Relaxed structures: Pm-3m BaZrO3(100) on P42/mnm GeO2(100)

2 cells of BaZrO3(100) on 3 of GeO2(100), with [010] along [010]; the film is strained by +4.9% and +2.8% in the plane and −1.5% along its normal. The learned potential PET-MAD placed the film on the substrate, for up to three pairs of terminations. DFT then relaxed up to 6 Å on each side of the interface, with the rest of the substrate held and the rest of the film rigid, and the same atoms of each slab alone.

The interface (10 Ba, 24 Ge, 78 O and 10 Zr atoms), relaxed in r2SCAN+rVV10:
122
Lattice="0 4.3996 0 -8.6258 0 0 0 0 51.2" pbc="T T F"
O -5.751 1.603 6.501
O -2.876 1.603 6.501
O -0.001 1.603 6.501
Ge -7.189 2.125 7.473
Ge -4.314 2.125 7.473
Ge -1.438 2.125 7.473
O -5.75 3.203 8.243
O -2.875 3.203 8.243
O 0 3.203 8.243
O -7.188 0.923 8.857
O -4.313 0.923 8.857
O -1.438 0.923 8.857
Ge -5.75 0.002 9.672
Ge -2.875 0.002 9.672
Ge 0 0.002 9.672
O -7.188 3.545 10.516
O -4.312 3.545 10.516
O -1.437 3.545 10.516
O -5.751 1.345 11.023
O -2.875 1.345 11.023
O 0 1.345 11.023
Ge -7.188 2.2 11.874
Ge -4.313 2.2 11.874
Ge -1.438 2.2 11.874
O -5.751 3.055 12.73
O -2.875 3.055 12.73
O 0 3.055 12.73
O -7.188 0.856 13.218
O -4.313 0.856 13.218
O -1.438 0.856 13.218
Ge -5.751 0 14.074
Ge -2.875 0 14.074
Ge 0 0 14.074
O -7.188 3.544 14.93
O -4.313 3.544 14.93
O -1.438 3.544 14.93
O -5.751 1.344 15.418
O -2.875 1.344 15.418
O 0 1.344 15.418
Ge -7.188 2.2 16.274
Ge -4.313 2.2 16.274
Ge -1.438 2.2 16.274
O -5.751 3.055 17.13
O -2.875 3.055 17.13
O 0 3.055 17.13
O -7.188 0.856 17.618
O -4.313 0.856 17.618
O -1.438 0.856 17.618
Ge -5.751 0 18.474
Ge -2.875 0 18.474
Ge 0 0 18.474
O -7.189 3.54 19.311
O -4.307 3.54 19.323
O -1.443 3.54 19.323
O -5.744 1.337 19.836
O -0.008 1.337 19.837
O -2.875 1.34 19.854
Ge -7.189 2.22 20.655
Ge -4.308 2.204 20.689
Ge -1.442 2.203 20.692
O -5.742 3.138 21.46
O -2.874 3.123 21.527
O -0.009 3.136 21.466
O -7.189 1.035 22.074
O -4.305 0.999 22.143
O -1.444 0.996 22.148
Ge -8.613 4.359 22.834
Ge -5.763 4.365 22.825
Ge -2.876 4.287 22.953
O -7.184 3.764 23.749
O -4.374 3.724 23.832
O -1.382 3.721 23.84
O -5.105 1.303 26.118
O -0.744 1.301 26.138
Zr -5.049 3.337 26.196
Zr -0.752 3.335 26.206
O -2.932 3.434 26.253
O -7.253 3.421 26.39
Ba -7.222 1.165 28.081
Ba -2.909 1.161 28.094
O -5.018 3.486 28.155
O -0.846 3.487 28.163
O -5.077 1.271 30.232
O -0.767 1.271 30.234
Zr -5.071 3.384 30.242
Zr -0.764 3.383 30.243
O -7.236 3.45 30.225
O -2.925 3.452 30.27
Ba -7.235 1.237 32.282
Ba -2.922 1.237 32.282
O -5.079 3.437 32.282
O -0.766 3.437 32.282
O -5.079 1.237 34.347
O -0.766 1.237 34.347
O -7.235 3.437 34.347
Zr -5.079 3.437 34.347
O -2.922 3.437 34.347
Zr -0.766 3.437 34.347
Ba -7.235 1.237 36.412
Ba -2.922 1.237 36.412
O -5.079 3.437 36.412
O -0.766 3.437 36.412
O -5.079 1.237 38.477
O -0.766 1.237 38.477
O -7.235 3.437 38.477
Zr -5.079 3.437 38.477
O -2.922 3.437 38.477
Zr -0.766 3.437 38.477
Ba -7.231 1.24 40.487
Ba -2.918 1.24 40.487
O -5.084 3.43 40.525
O -0.771 3.43 40.525
O -5.073 1.232 42.631
O -0.76 1.232 42.631
O -7.235 3.432 42.619
O -2.922 3.432 42.619
Zr -5.069 3.445 42.66
Zr -0.756 3.445 42.66
Ba -7.212 1.25 44.434
Ba -2.899 1.25 44.434
O -5.105 3.417 44.654
O -0.792 3.417 44.654

The strained slab of Pm-3m BaZrO3(100) alone (10 Ba, 30 O and 10 Zr atoms), relaxed in r2SCAN+rVV10:
50
Lattice="0 4.3996 0 -8.6258 0 0 0 0 32" pbc="T T F"
O -5.086 1.221 6.819
O -0.773 1.221 6.818
O -7.247 3.484 6.768
O -2.934 3.484 6.769
Zr -5.076 3.606 6.805
Zr -0.763 3.605 6.805
Ba -7.237 1.382 8.639
Ba -2.925 1.382 8.639
O -5.089 3.457 8.742
O -0.775 3.457 8.742
O -5.086 1.277 10.828
O -0.774 1.278 10.828
O -7.243 3.5 10.824
O -2.93 3.5 10.823
Zr -5.084 3.571 10.831
Zr -0.771 3.57 10.832
Ba -7.241 1.314 12.867
Ba -2.928 1.314 12.867
O -5.085 3.514 12.867
O -0.772 3.514 12.867
O -5.085 1.314 14.932
O -0.772 1.314 14.932
O -7.241 3.514 14.932
Zr -5.085 3.514 14.932
O -2.928 3.514 14.932
Zr -0.772 3.514 14.932
Ba -7.241 1.314 16.997
Ba -2.928 1.314 16.997
O -5.085 3.514 16.997
O -0.772 3.514 16.997
O -5.085 1.314 19.062
O -0.772 1.314 19.062
O -7.241 3.514 19.062
Zr -5.085 3.514 19.062
O -2.928 3.514 19.062
Zr -0.772 3.514 19.062
Ba -7.237 1.317 21.072
Ba -2.924 1.317 21.072
O -5.09 3.507 21.11
O -0.777 3.507 21.11
O -5.079 1.309 23.216
O -0.766 1.309 23.216
O -7.241 3.51 23.204
Zr -5.075 3.521 23.245
O -2.929 3.51 23.204
Zr -0.762 3.521 23.245
Ba -7.218 1.327 25.019
Ba -2.905 1.327 25.019
O -5.111 3.494 25.239
O -0.798 3.494 25.239

The interface (10 Ba, 24 Ge, 78 O and 10 Zr atoms), relaxed in r2SCAN+rVV10:
122
Lattice="0 4.3996 0 -8.6258 0 0 0 0 51.84" pbc="T T F"
O -5.751 1.603 6.717
O -2.876 1.603 6.717
O -0.001 1.603 6.717
Ge -7.189 2.125 7.689
Ge -4.314 2.125 7.689
Ge -1.438 2.125 7.689
O -5.75 3.203 8.46
O -2.875 3.203 8.46
O 0 3.203 8.46
O -7.188 0.923 9.074
O -4.313 0.923 9.074
O -1.438 0.923 9.074
Ge -5.75 0.002 9.888
Ge -2.875 0.002 9.888
Ge 0 0.002 9.888
O -7.188 3.545 10.732
O -4.312 3.545 10.732
O -1.437 3.545 10.732
O -5.751 1.345 11.24
O -2.875 1.345 11.24
O 0 1.345 11.24
Ge -7.188 2.2 12.091
Ge -4.313 2.2 12.091
Ge -1.438 2.2 12.091
O -5.751 3.055 12.947
O -2.875 3.055 12.947
O 0 3.055 12.947
O -7.188 0.856 13.435
O -4.313 0.856 13.435
O -1.438 0.856 13.435
Ge -5.751 0 14.291
Ge -2.875 0 14.291
Ge 0 0 14.291
O -7.188 3.544 15.146
O -4.313 3.544 15.146
O -1.438 3.544 15.146
O -5.751 1.344 15.635
O -2.875 1.344 15.635
O 0 1.344 15.635
Ge -7.188 2.2 16.49
Ge -4.313 2.2 16.49
Ge -1.438 2.2 16.49
O -5.751 3.055 17.346
O -2.875 3.055 17.346
O 0 3.055 17.346
O -7.188 0.856 17.834
O -4.313 0.856 17.834
O -1.438 0.856 17.834
Ge -5.751 0 18.69
Ge -2.875 0 18.69
Ge 0 0 18.69
O -7.186 3.541 19.541
O -4.316 3.541 19.541
O -1.437 3.54 19.536
O -8.621 1.337 20.057
O -5.751 1.342 20.066
O -2.88 1.335 20.058
Ge -7.184 2.21 20.906
Ge -4.318 2.209 20.903
Ge -1.437 2.204 20.882
O -5.75 3.132 21.733
O -2.875 3.127 21.695
O -0.001 3.128 21.698
O -7.192 1.008 22.349
O -4.31 1.008 22.346
O -1.439 1.008 22.319
Ge -5.75 4.34 23.134
Ge -2.864 4.334 23.068
Ge -0.014 4.334 23.074
O -1.441 3.745 24.028
O -4.287 3.757 24.05
O -7.213 3.758 24.052
O -5.698 1.286 26.51
O -1.374 1.315 26.546
Ba -7.866 3.124 26.71
Ba -3.518 3.121 26.699
Zr -5.692 1.032 28.508
Zr -1.38 1.031 28.531
O -7.847 1.097 28.575
O -3.538 1.098 28.565
O -5.692 3.343 28.564
O -1.381 3.352 28.59
O -5.69 1.186 30.623
O -1.382 1.202 30.632
Ba -7.845 3.27 30.656
Ba -3.541 3.27 30.656
O -7.849 1.131 32.674
Zr -5.693 1.131 32.674
O -3.536 1.131 32.674
Zr -1.38 1.131 32.674
O -5.693 3.331 32.674
O -1.38 3.331 32.674
O -5.693 1.131 34.739
O -1.38 1.131 34.739
Ba -7.849 3.331 34.739
Ba -3.536 3.331 34.739
O -7.849 1.131 36.804
Zr -5.693 1.131 36.804
O -3.536 1.131 36.804
Zr -1.38 1.131 36.804
O -5.693 3.331 36.804
O -1.38 3.331 36.804
O -5.693 1.131 38.869
O -1.38 1.131 38.869
Ba -7.849 3.331 38.869
Ba -3.536 3.331 38.869
O -7.842 1.106 40.916
O -3.529 1.106 40.916
Zr -5.705 1.19 40.905
Zr -1.393 1.19 40.905
O -5.691 3.287 40.91
O -1.378 3.287 40.91
O -5.681 1.066 42.998
O -1.368 1.066 42.998
Ba -7.862 3.406 43.106
Ba -3.55 3.406 43.106
Zr -5.712 1.231 44.936
Zr -1.399 1.231 44.936
O -5.69 3.239 44.924
O -1.377 3.239 44.924
O -7.834 1.101 44.975
O -3.521 1.101 44.975

The strained slab of Pm-3m BaZrO3(100) alone (10 Ba, 30 O and 10 Zr atoms), relaxed in r2SCAN+rVV10:
50
Lattice="0 4.3996 0 -8.6258 0 0 0 0 32" pbc="T T F"
O -5.692 0.967 6.786
O -1.379 0.969 6.786
Ba -7.843 3.644 6.963
Ba -3.53 3.644 6.963
O -7.846 1.213 8.802
O -3.534 1.213 8.802
Zr -5.688 1.298 8.769
Zr -1.375 1.299 8.769
O -5.689 3.365 8.814
O -1.377 3.365 8.814
O -5.692 1.111 10.871
O -1.379 1.112 10.871
Ba -7.843 3.464 10.918
Ba -3.531 3.464 10.918
O -7.846 1.191 12.923
Zr -5.69 1.191 12.923
O -3.533 1.191 12.923
Zr -1.377 1.191 12.923
O -5.69 3.391 12.923
O -1.377 3.391 12.923
O -5.69 1.191 14.988
O -1.377 1.191 14.988
Ba -7.846 3.391 14.988
Ba -3.533 3.391 14.988
O -7.846 1.191 17.053
Zr -5.69 1.191 17.053
O -3.533 1.191 17.053
Zr -1.377 1.191 17.053
O -5.69 3.391 17.053
O -1.377 3.391 17.053
O -5.69 1.191 19.118
O -1.377 1.191 19.118
Ba -7.846 3.391 19.118
Ba -3.533 3.391 19.118
O -7.839 1.166 21.165
O -3.526 1.166 21.165
Zr -5.703 1.25 21.154
Zr -1.39 1.25 21.154
O -5.688 3.347 21.159
O -1.375 3.347 21.159
O -5.678 1.126 23.246
O -1.365 1.126 23.246
Ba -7.86 3.466 23.355
Ba -3.547 3.466 23.355
O -7.831 1.161 25.223
O -3.518 1.161 25.223
Zr -5.709 1.291 25.184
Zr -1.396 1.291 25.184
O -5.687 3.299 25.172
O -1.374 3.299 25.172
